Relaxed structures from a DFT study of Pd on W's site at the 1/2⟨111⟩ edge dislocation in W (Im-3m)

They can include metastable forms and reference structures, such as a clean host or a free molecule. Learned potentials proposed many of the starting structures, and made any amorphous part.

The defect in the dipole's cell (PdW608), relaxed in PBEsol with the first 428 atoms held:
609
Lattice="39.8148 0 0 0.4843 31.2347 -2.5757 0 0 7.7272" pbc="T T T"
W 19.298 15.622 -1.289
W 0.711 15.689 -1.291
W 3.355 15.82 -1.294
W 16.659 15.759 -1.286
W 6.01 15.929 -1.294
W 14.012 15.882 -1.284
W 8.679 15.984 -1.291
W 11.351 15.967 -1.287
W 3.272 20.339 -1.292
W 16.762 20.297 -1.286
W 5.967 20.417 -1.292
W 11.377 20.444 -1.288
W 14.076 20.389 -1.286
W 8.672 20.455 -1.29
W 3.152 24.807 -1.289
W 16.925 24.777 -1.291
W 5.909 24.88 -1.291
W 8.663 24.918 -1.29
W 11.415 24.911 -1.289
W 14.168 24.861 -1.289
W 19.92 29.047 -1.291
W 40.011 29.091 -1.287
W 3.028 29.21 -1.289
W 17.08 29.177 -1.29
W 5.849 29.31 -1.29
W 14.257 29.289 -1.29
W 8.653 29.368 -1.291
W 11.45 29.361 -1.29
W 5.374 9.097 -0.057
W 7.901 9.272 -0.063
W 0.574 0.068 -0.001
W 17.627 0.074 -0.002
W 3.426 0.197 -0.001
W 14.772 0.211 -0.003
W 6.273 0.311 -0.003
W 11.928 0.324 0
W 9.102 0.365 -0.002
W 26.237 4.12 -0.001
W 29.012 4.095 0
W 31.789 4.123 0.001
W 23.455 4.192 0
W 34.573 4.195 0
W 20.657 4.295 0.002
W 37.372 4.295 -0.003
W 0.37 4.408 -0.006
W 17.84 4.415 0.005
W 3.21 4.536 -0.01
W 14.991 4.553 0.006
W 6.105 4.687 -0.01
W 12.079 4.715 -0.001
W 9.093 4.819 0
W 23.569 8.638 -0.002
W 26.292 8.576 -0.002
W 29.019 8.553 -0.001
W 31.748 8.574 0.001
W 34.474 8.634 0.002
W 20.855 8.729 0.001
W 37.193 8.722 -0.002
W 18.154 8.838 0.008
W 39.901 8.827 -0.008
W 2.76 8.949 -0.023
W 15.489 8.968 0.026
W 10.375 9.293 0.041
W 37.052 13.234 0.002
W 21.007 13.252 -0.003
W 18.364 13.384 -0.001
W 39.701 13.363 0
W 2.523 13.502 -0.004
W 15.731 13.528 0.002
W 5.157 13.643 -0.005
W 7.801 13.742 -0.004
W 13.098 13.666 0.002
W 10.452 13.753 0
W 18.472 17.949 0.001
W 2.43 18.047 -0.005
W 5.097 18.148 -0.005
W 15.82 18.071 0.002
W 7.779 18.21 -0.003
W 10.468 18.217 0
W 13.151 18.166 0.002
W 18.644 22.481 -0.005
W 2.308 22.552 -0.002
W 5.031 22.632 -0.004
W 15.933 22.578 -0.001
W 7.758 22.681 -0.003
W 10.486 22.687 -0.001
W 13.212 22.651 0
W 18.875 26.91 -0.005
W 2.158 26.983 0
W 16.072 27.02 -0.002
W 4.952 27.076 -0.002
W 7.733 27.134 -0.003
W 10.508 27.145 -0.002
W 13.285 27.104 -0.001
W 21.919 31.124 0
W 36.119 31.087 -0.002
W 38.972 31.217 -0.001
W 12.895 9.13 0.063
W 7.845 6.914 1.249
W 25.276 1.925 1.288
W 28.078 1.872 1.288
W 30.875 1.887 1.288
W 22.458 2.027 1.288
W 33.685 1.962 1.288
W 36.509 2.071 1.286
W 19.623 2.152 1.289
W 39.346 2.193 1.285
W 2.385 2.325 1.284
W 16.77 2.29 1.288
W 13.895 2.44 1.286
W 5.261 2.468 1.286
W 8.141 2.579 1.282
W 11.014 2.568 1.288
W 28.098 6.325 1.287
W 30.85 6.332 1.288
W 22.591 6.436 1.289
W 25.346 6.362 1.287
W 33.605 6.383 1.288
W 19.829 6.534 1.292
W 36.365 6.465 1.286
W 17.058 6.646 1.3
W 39.13 6.564 1.281
W 2.091 6.674 1.271
W 4.908 6.789 1.259
W 14.248 6.765 1.31
W 11.331 6.902 1.325
W 25.418 10.831 1.284
W 28.12 10.79 1.286
W 30.826 10.796 1.288
W 33.528 10.847 1.29
W 22.728 10.913 1.284
W 36.219 10.936 1.29
W 20.054 11.022 1.287
W 38.894 11.047 1.287
W 17.401 11.149 1.293
W 1.731 11.175 1.279
W 4.355 11.326 1.27
W 14.775 11.3 1.302
W 6.958 11.479 1.267
W 9.565 11.543 1.288
W 12.173 11.461 1.306
W 20.178 15.576 1.285
W 1.592 15.734 1.284
W 17.539 15.714 1.289
W 14.896 15.844 1.292
W 4.239 15.86 1.281
W 12.24 15.945 1.29
W 6.899 15.955 1.283
W 9.57 15.986 1.287
W 1.483 20.271 1.284
W 17.653 20.261 1.288
W 4.169 20.369 1.283
W 6.868 20.435 1.285
W 12.278 20.431 1.289
W 14.973 20.361 1.29
W 9.574 20.457 1.287
W 1.309 24.746 1.289
W 17.845 24.745 1.283
W 4.072 24.835 1.286
W 15.086 24.836 1.286
W 6.828 24.898 1.285
W 9.58 24.921 1.286
W 12.332 24.899 1.287
W 20.871 29.001 1.285
W 1.141 29.131 1.288
W 18.025 29.135 1.285
W 3.97 29.246 1.286
W 6.786 29.336 1.285
W 12.383 29.343 1.285
W 15.196 29.255 1.286
W 9.586 29.374 1.285
W 3.644 8.994 2.544
W 6.228 9.16 2.504
W 8.746 9.3 2.54
W 18.579 0.028 2.575
W 1.525 0.112 2.575
W 4.377 0.238 2.574
W 15.724 0.166 2.573
W 7.218 0.338 2.571
W 12.874 0.291 2.574
W 10.042 0.362 2.574
W 27.163 4.106 2.575
W 29.937 4.099 2.576
W 32.716 4.143 2.576
W 24.384 4.164 2.575
W 35.505 4.226 2.575
W 21.591 4.258 2.577
W 38.308 4.331 2.572
W 1.313 4.449 2.568
W 18.781 4.373 2.579
W 15.946 4.505 2.583
W 4.167 4.583 2.566
W 7.089 4.737 2.574
W 13.058 4.661 2.581
W 10.076 4.81 2.566
W 24.476 8.614 2.573
W 27.2 8.563 2.574
W 29.928 8.555 2.576
W 32.656 8.59 2.577
W 21.758 8.696 2.575
W 35.381 8.661 2.577
W 19.052 8.8 2.581
W 38.098 8.755 2.572
W 0.982 8.865 2.564
W 16.375 8.921 2.593
W 13.754 9.07 2.625
W 11.222 9.255 2.642
W 21.891 13.211 2.572
W 19.244 13.339 2.574
W 37.936 13.276 2.577
W 0.766 13.408 2.574
W 16.608 13.479 2.577
W 3.401 13.55 2.571
W 13.976 13.623 2.578
W 6.037 13.683 2.571
W 11.336 13.732 2.577
W 8.685 13.758 2.573
W 19.353 17.905 2.576
W 0.66 17.966 2.572
W 16.705 18.033 2.577
W 3.317 18.084 2.57
W 14.043 18.138 2.578
W 5.99 18.174 2.571
W 8.675 18.219 2.573
W 11.364 18.205 2.576
W 16.838 22.548 2.574
W 3.215 22.581 2.572
W 14.12 22.63 2.576
W 5.939 22.653 2.572
W 8.667 22.688 2.573
W 11.395 22.68 2.575
W 19.814 26.871 2.57
W 40.102 26.911 2.577
W 3.09 27.016 2.574
W 17.005 26.986 2.572
W 5.88 27.1 2.573
W 8.658 27.144 2.573
W 11.433 27.137 2.574
W 14.212 27.08 2.574
W 22.871 31.078 2.576
W 37.07 31.13 2.574
W 20.015 31.216 2.575
W 3.022 6.712 3.841
W 5.87 6.835 3.829
W 5.223 11.382 3.842
W 7.826 11.514 3.846
W 26.212 1.9 3.864
W 29.01 1.869 3.864
W 31.81 1.906 3.864
W 23.399 1.989 3.863
W 34.625 1.996 3.863
W 20.57 2.109 3.864
W 37.454 2.111 3.861
W 0.48 2.236 3.86
W 17.724 2.243 3.864
W 3.342 2.372 3.86
W 14.856 2.39 3.862
W 6.223 2.512 3.862
W 11.973 2.532 3.86
W 9.099 2.584 3.859
W 26.263 6.345 3.862
W 29.015 6.322 3.863
W 31.768 6.345 3.864
W 23.51 6.408 3.863
W 34.524 6.407 3.863
W 20.75 6.499 3.866
W 37.286 6.497 3.86
W 0.238 6.599 3.854
W 17.984 6.607 3.872
W 15.193 6.724 3.884
W 8.96 6.919 3.85
W 12.319 6.864 3.899
W 26.318 10.813 3.861
W 29.022 10.786 3.862
W 31.728 10.808 3.864
W 23.624 10.882 3.859
W 34.427 10.874 3.866
W 20.943 10.983 3.861
W 37.113 10.971 3.865
W 18.283 11.105 3.866
W 39.78 11.088 3.86
W 2.609 11.222 3.852
W 15.648 11.246 3.874
W 13.041 11.413 3.883
W 10.437 11.53 3.874
W 39.646 15.643 3.862
W 18.419 15.668 3.863
W 2.473 15.778 3.858
W 15.778 15.802 3.867
W 5.124 15.897 3.857
W 13.127 15.916 3.867
W 7.788 15.974 3.86
W 10.46 15.981 3.864
W 18.542 20.222 3.863
W 2.377 20.306 3.859
W 15.868 20.331 3.865
W 5.068 20.395 3.859
W 7.77 20.447 3.861
W 13.178 20.412 3.865
W 10.476 20.453 3.863
W 18.767 24.71 3.857
W 2.231 24.778 3.863
W 16.005 24.808 3.861
W 4.99 24.859 3.861
W 7.746 24.911 3.861
W 10.498 24.919 3.862
W 13.25 24.882 3.862
W 39.063 29.049 3.864
W 18.971 29.092 3.86
W 2.086 29.171 3.863
W 16.137 29.217 3.861
W 4.91 29.28 3.861
W 13.319 29.319 3.861
W 7.72 29.356 3.861
W 10.518 29.371 3.861
W 16.676 0.12 5.149
W 5.325 0.277 5.149
W 13.822 0.253 5.149
W 8.161 0.356 5.148
W 36.438 4.259 5.149
W 39.246 4.369 5.146
W 2.259 4.491 5.142
W 5.133 4.634 5.141
W 11.078 4.768 5.137
W 25.384 8.593 5.149
W 39.001 8.79 5.146
W 1.873 8.905 5.135
W 4.513 9.043 5.108
W 7.064 9.223 5.073
W 22.777 13.173 5.147
W 20.125 13.295 5.148
W 1.645 13.455 5.149
W 4.278 13.598 5.146
W 6.918 13.717 5.147
W 1.544 18.008 5.147
W 4.206 18.118 5.146
W 6.884 18.195 5.147
W 17.742 22.515 5.148
W 4.122 22.608 5.147
W 6.848 22.669 5.148
W 17.939 26.949 5.147
W 6.806 27.119 5.148
W 9.583 27.148 5.149
W 15.141 27.052 5.149
W 39.438 0.025 5.15
W 2.475 0.155 5.151
W 10.984 0.347 5.151
W 25.311 4.14 5.151
W 28.088 4.098 5.151
W 30.863 4.108 5.152
W 22.524 4.224 5.152
W 33.644 4.167 5.151
W 19.72 4.334 5.154
W 16.896 4.459 5.158
W 14.028 4.606 5.156
W 8.095 4.783 5.159
W 28.11 8.556 5.15
W 30.838 8.562 5.152
W 33.565 8.611 5.153
W 22.663 8.666 5.15
W 36.287 8.69 5.151
W 19.952 8.763 5.154
W 17.263 8.878 5.163
W 14.616 9.017 5.187
W 12.057 9.2 5.225
W 9.556 9.3 5.156
W 38.819 13.319 5.152
W 17.486 13.431 5.151
W 14.854 13.577 5.154
W 12.218 13.703 5.154
W 9.568 13.762 5.15
W 17.589 17.992 5.153
W 14.932 18.106 5.154
W 9.572 18.221 5.15
W 12.259 18.189 5.153
W 1.403 22.52 5.151
W 15.027 22.606 5.151
W 9.577 22.69 5.15
W 12.304 22.668 5.151
W 1.223 26.947 5.152
W 4.022 27.047 5.15
W 12.358 27.123 5.15
W 23.822 31.034 5.152
W 20.968 31.17 5.151
W 38.021 31.173 5.15
W 27.145 1.883 6.44
W 29.943 1.875 6.44
W 32.746 1.932 6.439
W 24.338 1.955 6.439
W 35.567 2.032 6.438
W 21.515 2.067 6.44
W 18.675 2.197 6.44
W 38.399 2.151 6.436
W 1.431 2.28 6.436
W 15.814 2.339 6.439
W 4.301 2.42 6.437
W 12.933 2.49 6.436
W 7.182 2.55 6.436
W 10.057 2.582 6.439
W 27.181 6.332 6.438
W 29.933 6.325 6.439
W 24.428 6.383 6.439
W 32.686 6.362 6.44
W 35.444 6.435 6.438
W 21.671 6.467 6.441
W 38.208 6.53 6.435
W 1.163 6.636 6.426
W 18.907 6.569 6.446
W 3.961 6.749 6.413
W 6.849 6.882 6.393
W 27.219 10.799 6.437
W 29.924 10.788 6.439
W 32.629 10.825 6.441
W 21.835 10.947 6.436
W 24.52 10.855 6.435
W 35.324 10.903 6.442
W 38.005 11.008 6.439
W 0.849 11.131 6.433
W 19.167 11.063 6.44
W 16.523 11.196 6.447
W 3.483 11.273 6.424
W 6.089 11.435 6.417
W 8.694 11.537 6.429
W 16.128 6.685 6.456
W 13.293 6.811 6.466
W 10.273 6.922 6.451
W 13.906 11.357 6.457
W 11.304 11.501 6.455
W 29.915 19.696 -1.285
W 27.31 19.766 -1.317
W 32.519 19.802 -1.259
W 24.709 19.905 -1.312
W 35.122 19.963 -1.269
W 22.085 20.054 -1.299
W 37.752 20.11 -1.281
W 0.593 20.233 -1.289
W 19.434 20.182 -1.291
W 28.235 24.311 -1.336
W 25.282 24.446 -1.323
W 34.622 24.49 -1.257
W 22.461 24.56 -1.309
W 37.429 24.607 -1.272
W 0.388 24.714 -1.284
W 19.687 24.673 -1.297
W 28.533 28.652 -1.293
W 31.397 28.672 -1.282
W 25.654 28.764 -1.289
W 34.278 28.808 -1.287
W 22.774 28.91 -1.291
W 37.157 28.96 -1.286
W 31.713 24.331 -1.239
W 29.082 21.942 -0.058
W 26.581 22.073 -0.087
W 29.024 13.024 -0.002
W 31.712 13.046 0.002
W 23.665 13.141 -0.005
W 26.337 13.058 -0.005
W 34.39 13.123 0.004
W 29.03 17.488 -0.001
W 31.687 17.512 0.002
W 26.389 17.556 -0.006
W 34.322 17.641 0.008
W 23.751 17.678 -0.008
W 21.116 17.817 -0.003
W 36.956 17.783 0.004
W 39.594 17.921 -0.002
W 23.999 22.238 -0.038
W 36.73 22.335 0.02
W 21.341 22.367 -0.015
W 39.411 22.452 0.005
W 30.458 26.409 0.004
W 27.484 26.487 -0.003
W 33.438 26.591 0.011
W 24.547 26.654 -0.014
W 36.327 26.749 0.01
W 21.693 26.787 -0.01
W 39.162 26.874 0.004
W 27.611 30.897 -0.003
W 30.433 30.878 0.001
W 24.77 30.995 -0.001
W 33.263 30.957 0.003
W 31.552 22.001 0.141
W 34.096 22.19 0.052
W 26.241 24.411 1.239
W 25.471 15.336 1.28
W 28.136 15.265 1.284
W 30.807 15.268 1.289
W 33.475 15.341 1.293
W 22.821 15.448 1.282
W 36.125 15.462 1.292
W 38.767 15.597 1.288
W 28.188 19.737 1.28
W 30.789 19.711 1.29
W 25.577 19.854 1.261
W 33.387 19.852 1.32
W 22.962 20.008 1.272
W 35.996 20.015 1.302
W 20.319 20.14 1.283
W 38.636 20.153 1.292
W 29.339 24.263 1.271
W 32.721 24.384 1.34
W 23.394 24.522 1.262
W 35.569 24.531 1.312
W 20.611 24.636 1.276
W 38.358 24.644 1.298
W 29.487 28.646 1.286
W 26.613 28.72 1.286
W 32.355 28.709 1.292
W 23.73 28.863 1.285
W 35.241 28.863 1.289
W 38.111 29.005 1.29
W 27.412 22.041 2.463
W 24.874 22.191 2.526
W 27.232 13.041 2.572
W 29.919 13.024 2.576
W 24.554 13.109 2.571
W 32.606 13.068 2.579
W 35.279 13.156 2.579
W 27.264 17.519 2.568
W 29.916 17.481 2.576
W 24.628 17.634 2.567
W 32.566 17.553 2.583
W 35.201 17.686 2.583
W 21.995 17.772 2.571
W 37.833 17.831 2.577
Pd 29.915 21.904 2.596
W 34.97 22.244 2.615
W 22.234 22.326 2.555
W 19.548 22.442 2.568
W 37.619 22.377 2.589
W 0.5 22.487 2.578
W 28.48 26.431 2.58
W 31.458 26.456 2.576
W 25.513 26.604 2.561
W 22.64 26.744 2.564
W 34.409 26.65 2.587
W 37.276 26.792 2.584
W 28.553 30.88 2.574
W 31.373 30.896 2.579
W 25.72 30.956 2.574
W 34.212 30.996 2.577
W 32.416 22.089 2.685
W 26.442 19.806 3.828
W 23.837 19.958 3.845
W 27.19 24.353 3.808
W 24.327 24.487 3.834
W 21.532 24.598 3.848
W 26.357 15.305 3.858
W 29.027 15.258 3.861
W 31.699 15.285 3.867
W 23.703 15.408 3.858
W 34.359 15.379 3.87
W 21.06 15.534 3.86
W 37.006 15.506 3.867
W 29.039 19.692 3.865
W 31.64 19.768 3.872
W 34.252 19.908 3.888
W 21.201 20.097 3.855
W 36.872 20.064 3.874
W 39.52 20.194 3.865
W 30.663 24.253 3.88
W 33.678 24.453 3.905
W 36.501 24.569 3.883
W 39.279 24.679 3.871
W 27.575 28.678 3.86
W 30.442 28.651 3.868
W 24.69 28.814 3.862
W 33.318 28.759 3.866
W 36.201 28.913 3.865
W 21.819 28.957 3.86
W 28.266 21.966 5.02
W 28.126 13.028 5.149
W 25.445 13.082 5.146
W 28.145 17.489 5.15
W 25.507 17.594 5.142
W 22.872 17.725 5.145
W 25.736 22.137 5.085
W 23.12 22.282 5.123
W 20.448 22.405 5.141
W 29.48 26.397 5.147
W 26.489 26.548 5.142
W 23.591 26.7 5.138
W 20.751 26.83 5.144
W 26.666 30.923 5.149
W 30.815 13.033 5.153
W 33.498 13.092 5.155
W 36.166 13.194 5.155
W 30.802 17.5 5.154
W 33.441 17.598 5.155
W 36.077 17.735 5.158
W 20.236 17.862 5.15
W 38.712 17.877 5.151
W 30.732 21.949 5.244
W 33.237 22.133 5.225
W 35.844 22.292 5.179
W 38.515 22.416 5.16
W 32.449 26.521 5.158
W 35.374 26.702 5.163
W 38.221 26.834 5.157
W 29.492 30.872 5.151
W 32.316 30.922 5.155
W 35.162 31.039 5.152
W 27.245 15.281 6.435
W 29.918 15.256 6.439
W 32.588 15.31 6.443
W 24.586 15.369 6.433
W 35.243 15.419 6.444
W 21.939 15.489 6.435
W 37.887 15.551 6.441
